Relaxed crystal structures

YRuO4 (Pc), relaxed in r2SCAN:
{"group": "Pc", "cell": {"a": 5.505, "b": 4.933, "c": 5.486, "beta": 104.68}, "sites": [["Y", "2a", 0, 0.215, 0], ["Ru", "2a", 0.4462, 0.2583, 0.5432], ["O", "2a", 0.1071, 0.3825, 0.4044], ["O", "2a", 0.2991, 0.0385, 0.7823], ["O", "2a", 0.563, 0.4827, 0.3047], ["O", "2a", 0.7505, 0.0692, 0.6406]]}
